Relaxed structures from a DFT study of interstitial Ca in Si (Fd-3m)

They can include metastable forms and reference structures, such as a clean host or a free molecule. Learned potentials proposed many of the starting structures, and made any amorphous part.

A periodic cell (CaSi256, charge +2), relaxed in HSE06:
257
Lattice="-10.8781 10.8781 10.8781 10.8781 -10.8781 10.8781 10.8781 10.8781 -10.8781" pbc="T T T"
Si 8.153 8.154 -5.434
Si 6.793 6.794 -4.074
Si 12.227 6.764 -4.044
Si 9.495 9.496 -4.041
Si 6.763 12.228 -4.044
Si 10.879 2.714 -2.716
Si 8.162 5.439 -2.72
Si 13.604 5.418 -2.699
Si 10.882 8.15 -2.698
Si 5.438 8.162 -2.72
Si 8.149 10.883 -2.698
Si 5.417 13.605 -2.699
Si 9.519 1.357 -1.359
Si 6.804 4.08 -1.36
Si 4.079 6.805 -1.36
Si 12.234 4.069 -1.349
Si 9.515 6.792 -1.35
Si 6.791 9.516 -1.35
Si 4.068 12.234 -1.349
Si 2.819 2.82 -0.1
Si 10.877 0 0.001
Si 8.165 2.722 -0.003
Si 13.594 2.714 0.006
Si 10.879 5.436 0.005
Si 5.459 5.46 -0.007
Si 2.721 8.166 -0.003
Si 8.163 8.164 0.003
Si -0.001 10.878 0.001
Si 5.435 10.88 0.005
Si 2.713 13.595 0.005
Si 1.485 1.486 1.234
Si 17.638 1.382 1.338
Si 1.381 17.638 1.337
Si 9.521 -1.358 1.361
Si 6.811 1.361 1.358
Si 12.234 1.358 1.361
Si 4.114 4.114 1.37
Si 9.519 4.078 1.362
Si 14.947 4.086 1.358
Si 1.36 6.812 1.358
Si 6.809 6.809 1.363
Si 12.235 6.8 1.362
Si -1.359 9.522 1.361
Si 4.078 9.52 1.362
Si 9.519 9.52 1.363
Si 1.357 12.235 1.361
Si 6.799 12.235 1.362
Si 4.086 14.947 1.358
Si 10.877 -2.719 2.72
Ca -0.001 0 2.72
Si 2.825 0 2.72
Si 8.165 0 2.72
Si 13.59 0 2.72
Si 18.93 0 2.72
Si 5.46 2.729 2.714
Si 10.877 2.718 2.72
Si 16.295 2.729 2.725
Si -0.001 2.826 2.72
Si 8.163 5.442 2.718
Si 13.591 5.442 2.721
Si 2.728 5.461 2.714
Si -0.001 8.165 2.72
Si 5.442 8.164 2.718
Si 10.877 8.16 2.72
Si -2.719 10.878 2.72
Si 2.718 10.878 2.72
Si 8.159 10.878 2.72
Si -0.001 13.591 2.72
Si 5.442 13.592 2.721
Si 2.728 16.295 2.725
Si -0.001 18.931 2.719
Si 9.519 -4.079 4.077
Si 6.811 -1.361 4.081
Si 12.234 -1.358 4.078
Si 17.638 -1.382 4.102
Si 4.117 1.382 4.102
Si 9.521 1.358 4.078
Si 14.944 1.361 4.081
Si 1.381 4.118 4.102
Si 6.808 4.086 4.082
Si 12.235 4.078 4.077
Si -1.362 6.812 4.081
Si 4.086 6.809 4.082
Si 9.52 6.8 4.078
Si 1.357 9.522 4.078
Si 6.799 9.521 4.078
Si -1.359 12.235 4.078
Si 4.078 12.236 4.077
Si 1.36 14.945 4.081
Si -1.383 17.639 4.102
Si 1.485 -1.486 4.205
Si -1.487 1.486 4.206
Si 10.879 -5.436 5.434
Si 8.165 -2.722 5.442
Si 13.594 -2.714 5.434
Si 5.46 -0.005 5.448
Si 10.877 0 5.438
Si 16.295 0.005 5.448
Si 2.724 2.724 5.444
Si 8.16 2.714 5.434
Si 13.59 2.722 5.442
Si 5.438 5.439 5.435
Si 10.876 5.436 5.434
Si -0.006 5.461 5.448
Si -2.723 8.166 5.442
Si 2.713 8.161 5.434
Si 8.155 8.156 5.432
Si -0.001 10.878 5.438
Si 5.435 10.876 5.434
Si -2.715 13.595 5.434
Si 2.721 13.591 5.442
Si 0.004 16.296 5.448
Si 2.819 -2.82 5.54
Si -0.001 0 5.545
Si -2.821 2.82 5.54
Si 6.804 -4.08 6.8
Si 12.234 -4.069 6.788
Si 9.519 -1.357 6.798
Si 14.947 -1.362 6.806
Si 4.114 -1.349 6.834
Si 1.381 1.382 6.837
Si 6.808 1.362 6.806
Si 12.235 1.357 6.798
Si -1.35 4.115 6.834
Si 4.084 4.084 6.804
Si 9.521 4.069 6.788
Si 14.951 4.08 6.8
Si -4.081 6.805 6.8
Si 1.361 6.809 6.806
Si 6.797 6.798 6.793
Si 12.239 6.792 6.789
Si -1.358 9.52 6.798
Si 4.068 9.522 6.788
Si 9.516 9.517 6.786
Si -4.07 12.234 6.788
Si 1.357 12.236 6.798
Si 6.791 12.24 6.789
Si -1.363 14.947 6.806
Si 4.079 14.951 6.8
Si 13.604 -5.418 8.138
Si 8.15 5.418 8.138
Si 10.872 8.15 8.137
Si 5.417 8.151 8.138
Si 8.149 10.873 8.137
Si -5.419 13.605 8.138
Si 8.162 -5.439 8.159
Si 5.459 -2.727 8.18
Si 10.879 -2.714 8.155
Si 2.728 -0.005 8.18
Si 8.163 -0.002 8.162
Si 13.591 0.002 8.162
Si -0.006 2.729 8.18
Si 5.438 2.716 8.159
Si 10.875 2.714 8.155
Si 2.715 5.439 8.159
Si 13.593 5.439 8.159
Si -2.728 5.46 8.18
Si -5.44 8.162 8.159
Si -0.003 8.164 8.162
Si -2.715 10.88 8.155
Si 2.713 10.876 8.155
Si 5.438 13.594 8.159
Si 6.793 -6.794 9.513
Si 12.227 -6.764 9.483
Si 4.079 -4.08 9.524
Si 9.515 -4.069 9.511
Si 1.36 -1.361 9.531
Si 6.809 -1.356 9.529
Si 12.235 -1.358 9.519
Si -1.362 1.361 9.531
Si 4.086 1.362 9.528
Si 9.52 1.358 9.519
Si -4.081 4.08 9.524
Si 1.361 4.087 9.528
Si 6.797 4.073 9.518
Si 12.239 4.069 9.511
Si -6.795 6.794 9.513
Si -1.357 6.809 9.529
Si 4.073 6.798 9.518
Si 9.528 6.764 9.483
Si -4.07 9.516 9.511
Si 1.357 9.521 9.519
Si 6.763 9.529 9.483
Si -6.765 12.227 9.483
Si 4.068 12.24 9.511
Si 8.057 8.058 10.778
Si 8.153 -8.154 10.873
Si 5.438 -5.439 10.882
Si 10.882 -5.418 10.869
Si 2.721 -2.722 10.885
Si 8.163 -2.717 10.884
Si -0.001 0 10.885
Si 5.442 -0.002 10.884
Si -2.723 2.722 10.885
Si 2.713 2.714 10.881
Si 8.155 2.712 10.876
Si -5.44 5.439 10.882
Si -0.003 5.442 10.884
Si 5.417 5.418 10.871
Si 10.872 5.417 10.869
Si -8.154 8.154 10.873
Si -2.718 8.164 10.884
Si 2.712 8.156 10.876
Si -5.418 10.883 10.869
Si 5.417 10.873 10.869
Si 9.392 9.392 12.112
Si 9.495 -6.76 12.216
Si 6.791 -4.069 12.236
Si 4.078 -1.357 12.24
Si 1.358 1.358 12.241
Si 6.799 1.358 12.24
Si -1.358 4.078 12.24
Si 4.068 4.069 12.241
Si 9.516 4.066 12.236
Si -4.07 6.792 12.236
Si 1.357 6.8 12.24
Si 6.763 6.764 12.248
Si -6.761 9.496 12.216
Si 4.066 9.517 12.236
Si 8.149 -5.417 13.603
Si 5.435 -2.714 13.6
Si 2.718 0 13.598
Si -0.001 2.718 13.598
Si 5.435 2.714 13.596
Si -2.715 5.436 13.6
Si 2.713 5.436 13.596
Si 8.149 5.417 13.593
Si -5.418 8.15 13.603
Si 5.417 8.149 13.593
Si 6.763 -6.764 14.947
Si -6.764 6.764 14.947
Si 4.068 -4.069 14.954
Si 1.358 -1.358 14.954
Si 6.799 -1.358 14.955
Si -1.359 1.358 14.954
Si 4.078 1.357 14.956
Si -4.07 4.069 14.954
Si 1.356 4.078 14.956
Si 6.791 4.069 14.96
Si 4.068 6.792 14.96
Si 5.417 -5.418 16.325
Si 2.713 -2.714 16.315
Si -0.001 0 16.31
Si 5.442 0.002 16.312
Si -2.715 2.714 16.315
Si 2.721 2.722 16.31
Si -5.419 5.418 16.325
Si 5.438 5.439 16.313
Si 4.086 -1.362 17.667
Si 1.36 1.361 17.664
Si -1.363 4.086 17.667
Si 4.079 4.08 17.671
Si 2.728 0.005 19.015
Si 0.004 2.729 19.015
Si 1.381 -1.382 20.358
Si -1.383 1.382 20.358
Si -0.001 0 21.65

A periodic cell (CaSi256, net moment 2 μB), relaxed in r2SCAN:
257
Lattice="-10.8885 10.8885 10.8885 10.8885 -10.8885 10.8885 10.8885 10.8885 -10.8885" pbc="T T T"
Si 8.25 10.901 -8.179
Si 6.911 9.402 -6.68
Si 8.251 8.077 -5.355
Si 5.45 10.894 -5.325
Si 14.969 4.091 -4.09
Si 6.792 6.776 -4.054
Si 12.252 6.806 -4.083
Si 4.064 9.509 -4.051
Si 9.555 9.54 -4.054
Si 4.095 15 -4.054
Si 6.826 12.271 -4.046
Si 5.442 2.716 -2.718
Si 10.887 2.722 -2.722
Si 2.722 5.444 -2.722
Si 8.167 5.429 -2.706
Si 13.609 5.446 -2.724
Si 5.442 8.157 -2.706
Si 10.903 8.164 -2.706
Si 2.712 10.887 -2.706
Si 8.175 10.89 -2.704
Si 5.445 13.62 -2.704
Si 2.719 16.348 -2.706
Si 4.082 1.358 -1.359
Si 1.365 4.083 -1.361
Si 6.8 4.075 -1.352
Si 12.246 4.087 -1.364
Si 4.08 6.798 -1.351
Si 9.526 6.806 -1.358
Si 1.354 9.525 -1.351
Si 6.804 9.527 -1.356
Si 4.082 12.249 -1.356
Si 1.361 14.971 -1.358
Si 5.443 0 0.002
Si 2.724 2.722 0
Si 8.162 2.719 0.003
Si 13.603 2.724 -0.002
Si 5.442 5.44 0.006
Si 10.887 5.445 0.001
Si 0.017 5.462 -0.003
Si 2.726 8.17 0.004
Si 8.165 8.167 0.003
Si -0.004 10.887 0.006
Si 5.444 10.889 0.004
Si 2.722 13.61 0.003
Si 8.163 13.608 0.004
Si 0 16.332 0.001
Si 17.816 1.485 1.238
Si 12.211 1.382 1.34
Si 14.956 4.109 1.343
Si -1.336 20.401 1.344
Si 4.084 -1.36 1.363
Si 9.522 -1.361 1.362
Si 1.366 1.362 1.361
Si 6.803 1.36 1.362
Si -1.331 4.114 1.371
Si 4.082 4.081 1.365
Si 9.516 4.092 1.359
Si 1.371 6.816 1.365
Si 6.801 6.808 1.362
Si 12.244 6.812 1.359
Si -1.364 9.527 1.365
Si 4.085 9.53 1.363
Si 9.525 9.53 1.362
Si 1.363 12.246 1.362
Si 6.803 12.248 1.363
Si -1.353 14.961 1.359
Si 4.085 14.97 1.362
Si 1.366 17.689 1.359
Si 5.443 -2.72 2.723
Si 2.724 0.001 2.722
Si 8.162 0.001 2.722
Si 13.491 0.006 2.716
Ca 16.322 -0.01 2.732
Si 0.015 2.729 2.722
Si 5.443 2.721 2.723
Si 10.87 2.732 2.721
Si 16.345 2.808 2.71
Si 2.726 5.448 2.724
Si 8.159 5.449 2.721
Si -2.716 5.46 2.722
Si 13.603 5.459 2.721
Si 0.003 8.171 2.724
Si 5.443 8.169 2.723
Si 10.885 8.17 2.721
Si -2.724 10.888 2.723
Si 2.724 10.888 2.723
Si 8.164 10.888 2.723
Si 0.004 13.604 2.722
Si 5.443 13.609 2.723
Si -2.713 16.315 2.721
Si 2.725 16.33 2.721
Si 0.014 19.048 2.721
Si 4.082 -4.082 4.08
Si 1.366 -1.361 4.083
Si 6.803 -1.358 4.081
Si 12.217 -1.38 4.102
Si -1.336 1.379 4.098
Si 4.084 1.36 4.082
Si 9.522 1.361 4.083
Si -4.066 4.109 4.098
Si 1.368 4.091 4.086
Si 6.804 4.082 4.081
Si 12.22 4.111 4.071
Si -1.354 6.813 4.086
Si 4.086 6.807 4.084
Si 9.518 6.814 4.08
Si 1.362 9.531 4.084
Si 6.803 9.529 4.082
Si -1.363 12.249 4.081
Si 4.084 12.248 4.082
Si 9.525 12.246 4.083
Si -4.084 14.967 4.083
Si 1.369 14.963 4.08
Si 6.801 14.97 4.083
Si -1.334 17.664 4.071
Si 14.846 1.468 4.208
Si 5.442 -5.44 5.44
Si 10.887 -5.445 5.443
Si 2.724 -2.722 5.444
Si 8.162 -2.718 5.44
Si 5.443 0 5.442
Si 2.723 2.719 5.441
Si 8.163 2.722 5.444
Si 0.001 5.446 5.445
Si 5.444 5.442 5.441
Si 10.872 5.46 5.447
Si -2.726 8.168 5.441
Si 2.721 8.166 5.442
Si 8.162 8.17 5.443
Si -0.003 10.889 5.441
Si 5.444 10.889 5.441
Si -2.723 13.608 5.444
Si 2.725 13.607 5.443
Si 0.015 16.317 5.447
Si 13.604 -2.728 5.45
Si 0.014 0.001 5.451
Si 10.872 -0.001 5.453
Si -2.721 2.724 5.451
Si 13.521 2.807 5.533
Si -5.444 5.459 5.451
Si -5.446 16.317 5.453
Si 6.801 -4.073 6.795
Si 12.247 -4.085 6.808
Si 4.082 -1.358 6.804
Si 9.517 -1.364 6.812
Si 12.22 1.349 6.834
Si 1.366 1.363 6.81
Si 6.804 1.357 6.803
Si -1.359 4.087 6.808
Si 4.086 4.074 6.797
Si 9.524 4.082 6.805
Si -4.082 6.812 6.811
Si 1.361 6.806 6.802
Si 6.807 6.8 6.799
Si 12.249 6.808 6.805
Si -6.803 9.527 6.804
Si -1.371 9.531 6.797
Si 4.083 9.528 6.8
Si 9.534 9.525 6.798
Si -4.088 12.249 6.803
Si 1.355 12.252 6.8
Si 6.805 12.25 6.8
Si -6.809 14.962 6.812
Si -1.363 14.968 6.805
Si 8.168 -5.426 8.149
Si 5.442 -2.717 8.163
Si 10.887 -2.721 8.167
Si 2.725 0.001 8.169
Si 8.16 -0.001 8.17
Si 0 2.722 8.167
Si 5.444 2.715 8.162
Si 10.872 2.724 8.182
Si -2.724 5.445 8.168
Si 2.719 5.428 8.151
Si 8.165 5.443 8.166
Si -5.444 8.17 8.169
Si -0.016 8.164 8.151
Si 5.444 8.16 8.152
Si 10.889 8.166 8.165
Si -8.162 10.887 8.163
Si -2.73 10.889 8.162
Si 2.715 10.889 8.152
Si 8.172 10.889 8.151
Si 5.444 13.617 8.151
Si 6.795 -6.774 9.497
Si 4.08 -4.076 9.52
Si 9.527 -4.079 9.528
Si 1.369 -1.357 9.536
Si 6.801 -1.361 9.529
Si -1.353 1.363 9.538
Si 4.085 1.36 9.529
Si 9.518 1.356 9.536
Si -4.082 4.092 9.538
Si 1.36 4.08 9.529
Si 6.807 4.072 9.519
Si -6.802 6.814 9.537
Si -1.365 6.805 9.529
Si 4.094 6.776 9.5
Si 9.53 6.802 9.524
Si -9.521 9.525 9.52
Si -4.085 9.53 9.529
Si 1.331 9.54 9.5
Si 6.822 9.513 9.502
Si -1.372 12.252 9.519
Si 4.068 12.267 9.502
Si 8.255 -8.077 10.799
Si 2.633 8.078 10.804
Si 5.456 10.901 10.804
Si 5.444 -5.428 10.882
Si 2.725 -2.72 10.892
Si 8.166 -2.719 10.889
Si 0.004 0.001 10.895
Si 5.443 0 10.89
Si 2.722 2.719 10.889
Si 8.163 2.718 10.891
Si -5.444 5.449 10.895
Si -0.016 5.429 10.887
Si 5.445 5.426 10.879
Si -8.165 8.17 10.892
Si -2.725 8.167 10.889
Si 8.168 8.16 10.887
Si -10.873 10.889 10.882
Si -0.018 10.89 10.879
Si 3.957 9.403 12.143
Si 6.805 -4.078 12.249
Si 4.082 4.078 12.25
Si 6.826 6.768 12.229
Si 4.084 -1.36 12.251
Si 1.363 1.361 12.254
Si 6.803 1.359 12.251
Si -1.371 4.075 12.254
Si -4.085 6.808 12.254
Si 1.331 6.776 12.262
Si 5.444 -2.719 13.61
Si 2.724 0 13.611
Si -0.005 2.716 13.612
Si 5.444 2.718 13.61
Si -2.729 5.441 13.612
Si 2.712 5.429 13.612
Si 5.449 8.047 13.605
Si -0.016 8.157 13.612
Si 4.083 -4.077 14.971
Si 1.362 -1.361 14.969
Si 6.803 -1.36 14.971
Si 4.085 1.359 14.969
Si 1.353 4.073 14.974
Si -1.372 6.798 14.975
Si 4.064 6.773 14.99
Si 2.721 -2.72 16.333
Si 0.003 -0.001 16.328
Si 5.443 0 16.331
Si -2.723 2.722 16.33
Si 2.725 2.718 16.329
Si 1.37 1.357 17.684
Si -1.362 4.083 17.69
Si 0.017 2.725 19.037
Si -1.331 1.351 20.385

A periodic cell (CaSi256, net moment 2 μB), relaxed in r2SCAN:
257
Lattice="-10.8885 10.8885 10.8885 10.8885 -10.8885 10.8885 10.8885 10.8885 -10.8885" pbc="T T T"
Si 9.523 9.52 -9.522
Si 8.17 10.877 -8.163
Si 6.804 9.522 -6.802
Si 5.445 5.443 -5.443
Si 10.889 5.443 -5.445
Si 8.167 8.163 -5.443
Si 5.446 10.884 -5.442
Si 4.087 4.083 -4.081
Si 9.527 4.084 -4.085
Si 6.806 6.804 -4.082
Si 12.249 6.806 -4.085
Si 4.082 9.525 -4.083
Si 9.528 9.525 -4.083
Si 6.808 12.243 -4.081
Si 5.447 2.727 -2.716
Si 2.727 5.445 -2.723
Si 8.17 5.446 -2.72
Si 13.607 5.441 -2.727
Si 5.445 8.166 -2.723
Si 10.889 8.165 -2.723
Si 2.723 10.888 -2.723
Si 8.168 10.885 -2.719
Si 5.444 13.612 -2.725
Si 2.721 16.339 -2.721
Si 1.368 4.089 -1.358
Si 6.811 4.087 -1.361
Si 12.247 4.08 -1.368
Si 4.085 6.806 -1.361
Si 9.529 6.808 -1.361
Si 1.363 9.528 -1.362
Si 6.804 9.526 -1.362
Si 4.08 12.25 -1.363
Si 1.361 14.972 -1.36
Si 4.092 1.41 -1.312
Si 13.599 2.672 -0.05
Si -0.005 0.005 0.018
Si 5.447 0.006 0.004
Si 8.169 2.724 0.001
Si 2.723 2.753 0.031
Si 0.011 5.448 -0.004
Si 5.447 5.446 0.001
Si 10.891 5.444 0.001
Si 2.725 8.168 -0.001
Si 8.164 8.167 0
Si 0.003 10.892 -0.002
Si 5.441 10.89 -0.004
Si 2.721 13.611 0.001
Si 17.705 1.34 1.349
Si 14.989 4.013 1.291
Si -1.34 4.071 1.349
Si 4.087 -1.359 1.361
Si 9.527 -1.363 1.362
Si 1.368 1.365 1.366
Si 6.811 1.361 1.365
Si 12.247 1.355 1.358
Si 4.087 4.102 1.38
Si 9.53 4.087 1.364
Si 1.366 6.808 1.362
Si 6.807 6.807 1.361
Si 12.255 6.817 1.354
Si -1.355 9.53 1.358
Si 4.084 9.529 1.36
Si 9.525 9.527 1.361
Si 1.362 12.249 1.362
Si 6.801 12.25 1.355
Si -1.362 14.966 1.364
Si 4.081 14.972 1.359
Si 1.358 17.689 1.361
Si 13.586 5.352 2.63
Si 5.445 -2.721 2.721
Si 10.889 -2.722 2.721
Si 16.321 -2.725 2.733
Si 2.727 -0.001 2.723
Si 8.17 0.002 2.724
Si 13.607 -0.005 2.719
Si 0.011 2.718 2.726
Si 5.447 2.723 2.724
Si 10.891 2.723 2.721
Si 16.346 2.693 2.708
Si -2.693 5.43 2.708
Si 8.166 5.446 2.724
Si 2.724 5.456 2.734
Si 0.004 8.169 2.719
Si 5.445 8.168 2.721
Si 10.886 8.167 2.727
Si 2.722 10.888 2.721
Si 8.161 10.895 2.718
Si -0.002 13.607 2.724
Si 5.442 13.612 2.719
Si -2.724 16.33 2.724
Si 2.72 16.331 2.721
Si 0.001 19.05 2.723
Si 4.078 -4.078 4.079
Si 14.966 -4.087 4.088
Si 1.369 -1.369 4.08
Si 6.806 -1.36 4.082
Si 12.249 -1.363 4.084
Si -1.333 1.332 4.078
Si 14.975 1.35 4.079
Si 4.086 1.361 4.084
Si 9.529 1.362 4.085
Si -4.013 4.013 4.065
Si 1.366 4.084 4.086
Si 6.807 4.084 4.084
Si 12.255 4.076 4.094
Si -1.35 6.801 4.079
Si 4.087 6.81 4.088
Si 9.521 6.809 4.087
Si -4.077 9.521 4.094
Si 1.363 9.528 4.084
Si 6.805 9.53 4.078
Si -1.362 12.248 4.085
Si 4.082 12.25 4.08
Si -4.084 14.97 4.084
Si 1.359 14.97 4.082
Si -1.362 17.691 4.084
Si 5.432 -5.433 5.441
Si 2.723 -2.724 5.444
Si 8.167 -2.721 5.441
Si 13.612 -2.723 5.443
Si 0.016 -0.017 5.447
Si 5.445 -0.001 5.444
Si 10.889 0 5.443
Si 2.725 2.721 5.446
Si 8.165 2.722 5.445
Si 13.612 2.707 5.442
Si 0.005 5.442 5.447
Si 5.445 5.443 5.446
Si 10.886 5.45 5.445
Si -2.708 8.165 5.442
Si 2.722 8.165 5.443
Si 0 10.888 5.443
Si 5.443 10.887 5.439
Si -2.723 13.612 5.445
Si 2.72 13.61 5.441
Si -2.672 2.672 5.455
Si -5.353 5.352 5.468
Si 8.158 8.173 5.45
Si 9.524 -6.8 6.798
Si 6.804 -4.08 6.8
Si 12.257 -4.086 6.797
Si 4.082 -1.361 6.803
Si 9.528 -1.361 6.803
Si 1.363 1.36 6.805
Si 6.804 1.361 6.804
Si 12.247 1.357 6.807
Si -1.355 4.08 6.807
Si 4.084 4.082 6.806
Si 9.525 4.084 6.805
Si 14.96 4.076 6.799
Si -4.077 6.817 6.799
Si 1.363 6.806 6.806
Si 6.805 6.801 6.807
Si -1.357 9.53 6.808
Si 4.086 9.519 6.797
Si 9.507 9.538 6.815
Si 1.36 12.249 6.803
Si -4.084 12.251 6.805
Si 6.799 12.253 6.798
Si 4.08 14.973 6.8
Si 12.166 6.788 6.888
Si -6.788 9.611 6.888
Si 10.905 -2.72 8.149
Si 2.719 10.872 8.149
Si 10.883 -8.149 8.171
Si 8.17 -5.441 8.155
Si 5.447 -2.719 8.161
Si 2.723 -0.001 8.166
Si 8.168 0.004 8.162
Si 0.003 2.72 8.17
Si 5.442 2.718 8.168
Si 10.89 2.726 8.164
Si -2.724 5.444 8.163
Si 2.722 5.443 8.165
Si 8.161 5.441 8.173
Si -5.451 8.167 8.168
Si 0 8.165 8.166
Si 5.443 8.161 8.165
Si 10.827 8.177 8.228
Si -8.178 10.95 8.228
Si -2.727 10.887 8.164
Si 8.148 10.893 8.171
Si -0.004 13.609 8.162
Si 5.44 13.607 8.155
Si 6.817 -6.817 9.506
Si 4.087 -4.087 9.516
Si 9.556 -4.089 9.498
Si 1.358 -1.359 9.523
Si 6.808 -1.359 9.521
Si -1.36 1.36 9.529
Si 4.08 1.359 9.528
Si 9.528 1.363 9.526
Si -4.087 4.087 9.524
Si 1.362 4.084 9.527
Si 6.801 4.077 9.527
Si -6.809 6.809 9.533
Si -1.362 6.808 9.526
Si 4.082 6.802 9.527
Si -9.538 9.538 9.547
Si -4.084 9.527 9.529
Si 1.36 9.525 9.526
Si 6.799 9.52 9.531
Si -1.363 12.248 9.526
Si 4.088 12.221 9.499
Si 9.478 6.796 9.577
Si 8.216 -2.711 10.838
Si 8.17 -8.171 10.884
Si 5.458 -5.458 10.859
Si 2.723 -2.724 10.873
Si 0.001 -0.002 10.892
Si 5.444 -0.003 10.889
Si -2.724 2.724 10.885
Si 2.721 2.723 10.888
Si 8.164 2.719 10.89
Si -5.447 5.446 10.888
Si -0.002 5.446 10.884
Si 5.442 5.441 10.89
Si 10.882 5.441 10.893
Si -8.173 8.173 10.896
Si -2.722 8.167 10.89
Si 2.72 8.163 10.887
Si 8.135 8.165 10.919
Si -0.004 10.885 10.886
Si 5.44 10.877 10.884
Si 6.875 -4.101 12.179
Si 4.071 -1.367 12.242
Si 1.361 1.363 12.25
Si -1.362 4.087 12.244
Si 4.081 4.081 12.25
Si -4.084 6.807 12.248
Si 1.359 6.804 12.248
Si 6.801 1.358 12.253
Si 6.786 6.801 12.268
Si 4.079 9.522 12.25
Si 5.536 -2.698 13.518
Si 2.721 0.002 13.616
Si 8.165 -0.003 13.61
Si -0.007 2.726 13.607
Si 5.442 2.722 13.613
Si -2.724 5.446 13.607
Si 2.72 5.443 13.609
Si 4.884 -4.885 14.17
Si 1.278 -1.278 14.954
Si -1.411 1.41 14.962
Si 4.079 1.367 14.975
Si -4.103 4.102 14.968
Si 1.358 4.083 14.967
Si -1.362 6.806 14.969
Ca 3.359 -3.358 15.696
Si 5.438 0.002 16.333
Si -0.062 0.061 16.343
Si 2.715 2.73 16.339
Si -2.753 2.753 16.331
Si 0.001 5.445 16.328
Si 1.806 -1.806 17.248
Si 1.35 1.381 17.704
Si -1.359 1.358 20.413
